Relaxed point defects in Ag2GeSe2S (Cmc21)

Each is one defect in a periodic cell, named by the atoms that it adds and removes. Nearby atoms may have rearranged, and its site needn't be the most stable one. Unless it was free, the lattice is the bulk crystal's, which may come from another functional.

One interstitial Pd atom (Ag16Ge8PdS8Se16, charge +2), loosely relaxed in r2SCAN+rVV10:
49
Lattice="0 7.2202 -6.5637 0 7.2202 6.5637 12.0961 0 0" pbc="T T T"
S 6.036 8.14 -4.449
Se 3.995 5.007 -3.913
Se 8.066 4.969 -3.879
Se 1.995 8.477 -3.883
Se 10.095 8.468 -3.92
Ge 6.034 6.036 -3.464
Ag 7.717 9.697 -3.464
Ge 12.085 9.527 -3.389
Ag 4.38 9.715 -3.434
Ag 10.437 6.085 -2.956
Ag 1.616 6.092 -2.927
S 0.046 2.484 -1.089
S 6.062 6.263 -1.114
S 0.01 9.93 -1.083
Se 7.881 9.596 -0.852
Se 8.065 2.233 -0.768
Se 4.079 2.251 -0.757
Se 4.217 9.613 -0.821
Se 2.003 13.062 -0.69
Se 10.098 13.062 -0.642
Se 10.245 5.936 -0.357
Se 1.854 5.921 -0.328
Ag 1.977 8.633 -0.292
Ag 10.132 8.661 -0.286
Ge 6.069 1.14 -0.217
Ge 6.048 8.354 -0.183
Ge 0.009 12.043 -0.126
Ge 12.089 4.52 -0.023
Ag 4.493 4.702 0.024
Ag 7.653 4.688 0.007
Ag 1.783 1.084 0.103
Ag 10.383 1.103 0.062
Ag 7.723 12.004 0.125
Ag 4.39 12.056 0.09
Pd -0.001 7.2 1.09
S 6.039 8.163 2.153
S 12.054 4.386 2.282
S 12.092 11.86 2.304
Se 1.85 8.458 2.419
Se 10.248 8.465 2.414
Se 4.054 5.005 2.573
Se 8.028 4.99 2.563
Ge 6.044 6.053 3.118
Ge 0.006 9.741 3.137
Ag 7.656 9.687 3.235
Ag 1.61 5.981 3.322
Ag 4.464 9.745 3.25
Ag 10.428 6.004 3.362
S 6.086 6.246 5.467

One interstitial Pd atom (Ag16Ge8PdS8Se16, charge +4), loosely relaxed in r2SCAN+rVV10:
49
Lattice="0 7.2202 -6.5637 0 7.2202 6.5637 12.0961 0 0" pbc="T T T"
S 6.121 8.231 -4.35
Se 4.072 4.993 -4.08
Se 8.008 5.02 -4.043
Se 2.026 8.561 -4.041
Se 10.132 8.54 -3.873
Ge 6.02 6.103 -3.473
Ge 0.097 9.705 -3.462
Ag 10.389 5.971 -3.329
Ag 1.759 6.1 -3.291
Ag 4.327 9.738 -3.312
Ag 7.222 10.113 -2.987
S 12.059 2.584 -1.1
S 5.966 6.261 -1.103
S 0.028 9.817 -1.118
Se 10.145 5.84 -0.775
Se 1.996 13.064 -0.778
Se 4.081 2.22 -0.705
Se 8.098 2.207 -0.743
Se 1.995 5.818 -0.744
Se 4.073 9.434 -0.737
Se 8.085 9.363 -0.701
Se 10.099 12.968 -0.702
Ge 0.025 4.707 -0.212
Ge 0.044 11.936 -0.191
Ge 6.031 1.114 -0.127
Ag 7.684 4.816 -0.138
Ge 6.055 8.372 -0.129
Ag 4.358 11.918 -0.084
Ag 1.661 1.092 -0.032
Ag 4.318 4.697 -0.024
Ag 1.702 8.296 -0.019
Ag 10.524 8.265 0.012
Ag 7.674 11.83 -0.032
Ag 10.452 0.948 0.082
Pd 8.958 3.023 1.422
S 12.063 4.576 2.155
S 6.028 8.284 2.246
S 0.075 11.799 2.171
Se 4.049 5.006 2.535
Se 8.067 5.144 2.473
Se 1.986 8.589 2.537
Se 10.129 8.59 2.538
Ge 5.973 6.164 3.118
Ge 0.019 9.687 3.102
Ag 1.654 6.113 3.231
Ag 7.852 9.778 3.193
Ag 4.273 9.77 3.306
Ag 10.519 6.181 3.363
S 6.08 6.239 5.466

One interstitial Pd atom (Ag16Ge8PdS8Se16), loosely relaxed in r2SCAN+rVV10:
49
Lattice="0 7.2202 -6.5637 0 7.2202 6.5637 12.0961 0 0" pbc="T T T"
S 6.002 8.122 -4.362
Se 7.92 4.862 -4.093
Se 4.055 4.923 -3.982
Ag 10.274 6.119 -3.967
Se 10.116 8.684 -4.035
Se 1.924 8.671 -3.889
Ge 6.021 6.014 -3.443
Ag 1.782 6.169 -3.275
Ag 7.695 9.627 -3.318
Ag 4.383 9.687 -3.264
Ge 12.039 9.733 -3.244
Se 9.925 5.802 -1.291
S 0.158 2.641 -1.169
S 6.002 6.185 -1.074
S 11.892 9.745 -0.907
Se 4.024 2.107 -0.657
Se 1.927 5.817 -0.678
Se 8.034 9.338 -0.733
Se 4.063 9.423 -0.691
Se 1.983 12.973 -0.661
Se 8.014 2.212 -0.637
Ge 11.953 4.824 -0.495
Se 10.12 13.043 -0.435
Ge 6.043 1.084 -0.16
Ge 6.033 8.322 -0.173
Ag 7.664 11.827 -0.154
Ag 10.531 1.23 -0.083
Ag 4.316 4.619 -0.062
Ag 1.644 8.319 -0.075
Ge 0.02 11.879 -0.087
Ag 4.405 11.915 -0.001
Ag 1.592 0.993 0.132
Ag 7.669 4.728 0.108
Ag 10.252 7.929 0.149
Pd 10.318 5.138 1.138
S 6.033 8.156 2.176
S 0.138 11.77 2.244
S 0.025 4.598 2.54
Se 4.115 4.937 2.534
Se 2.029 8.569 2.51
Se 10.102 8.672 2.609
Se 8.151 4.95 2.738
Ge 6.092 6.035 3.06
Ge 0.06 9.64 3.088
Ag 1.813 6.144 3.322
Ag 4.372 9.672 3.347
Ag 7.609 9.677 3.386
Ag 10.691 6.402 3.698
S 6.039 6.215 5.435

One interstitial Pd atom (Ag16Ge8PdS8Se16, charge +1, atomic moments summing to 0.8 μB), loosely relaxed in r2SCAN+rVV10:
49
Lattice="0 7.2202 -6.5637 0 7.2202 6.5637 12.0961 0 0" pbc="T T T"
S 6.036 8.154 -4.413
Se 4.023 5 -3.93
Se 8.054 4.972 -3.897
Se 1.992 8.486 -3.91
Se 10.105 8.48 -3.942
Ge 6.04 6.044 -3.452
Ge 12.09 9.547 -3.402
Ag 4.357 9.72 -3.408
Ag 7.744 9.705 -3.445
Ag 1.626 6.066 -3.039
Ag 10.439 6.067 -3.043
S 0.032 2.533 -1.078
S 6.075 6.254 -1.097
S 0.017 9.89 -1.079
Se 4.193 9.583 -0.794
Se 7.91 9.568 -0.826
Se 4.078 2.249 -0.72
Se 8.043 2.234 -0.741
Se 1.996 13.049 -0.694
Se 10.107 13.054 -0.659
Se 1.925 5.863 -0.457
Se 10.18 5.877 -0.459
Ge 6.06 1.146 -0.188
Ge 6.052 8.353 -0.171
Ag 1.954 8.558 -0.205
Ag 10.162 8.58 -0.227
Ge 0.007 12.008 -0.14
Ag 10.384 1.11 0.03
Ge 0 4.602 -0.049
Ag 4.457 4.721 0.013
Ag 7.686 4.698 0.027
Ag 1.755 1.088 0.066
Ag 4.393 12.044 0.066
Ag 7.725 11.996 0.105
Pd 12.09 7.152 1.158
S 6.024 8.176 2.171
S 12.06 4.416 2.26
S 12.087 11.838 2.262
Se 1.925 8.537 2.521
Se 10.173 8.556 2.497
Se 4.055 5.011 2.582
Se 8.037 5.007 2.595
Ge 6.045 6.059 3.122
Ge 0.004 9.724 3.146
Ag 7.68 9.682 3.246
Ag 1.599 6.032 3.308
Ag 10.463 6.071 3.341
Ag 4.395 9.722 3.267
S 6.084 6.254 5.476

One interstitial Pd atom (Ag16Ge8PdS8Se16, charge +3, atomic moments summing to 0.8 μB), loosely relaxed in r2SCAN+rVV10:
49
Lattice="0 7.2202 -6.5637 0 7.2202 6.5637 12.0961 0 0" pbc="T T T"
S 6.119 8.215 -4.36
Se 4.072 4.983 -4.08
Se 8 5.014 -4.04
Se 2.015 8.551 -4.036
Se 10.138 8.546 -3.856
Ge 6.016 6.092 -3.476
Ge 0.098 9.704 -3.458
Ag 10.39 5.964 -3.321
Ag 1.754 6.077 -3.295
Ag 4.338 9.714 -3.314
Ag 7.223 10.089 -2.973
S 12.056 2.603 -1.106
S 5.967 6.27 -1.111
S 0.058 9.846 -1.119
Se 8.053 2.219 -0.768
Se 10.148 5.846 -0.758
Se 1.997 13.077 -0.77
Se 4.073 2.233 -0.703
Se 1.994 5.828 -0.737
Se 4.08 9.439 -0.73
Se 8.088 9.365 -0.679
Se 10.113 12.997 -0.686
Ge 0.026 4.721 -0.21
Ge 0.05 11.953 -0.181
Ge 6.015 1.117 -0.134
Ag 7.684 4.834 -0.128
Ge 6.053 8.373 -0.128
Ag 4.358 11.932 -0.097
Ag 1.655 1.11 -0.035
Ag 4.326 4.716 -0.025
Ag 1.704 8.306 -0.011
Ag 10.55 8.286 -0.016
Ag 7.679 11.844 -0.045
Ag 10.434 0.986 0.081
Pd 8.929 3.001 1.416
S 12.051 4.565 2.15
S 6.016 8.25 2.232
S 0.062 11.79 2.169
Se 4.049 4.985 2.547
Se 8.085 5.13 2.511
Se 10.141 8.583 2.524
Se 1.985 8.584 2.557
Ge 5.982 6.13 3.11
Ge 0.019 9.681 3.103
Ag 7.845 9.752 3.147
Ag 1.643 6.098 3.226
Ag 4.291 9.758 3.298
Ag 10.546 6.181 3.372
S 6.083 6.248 5.458
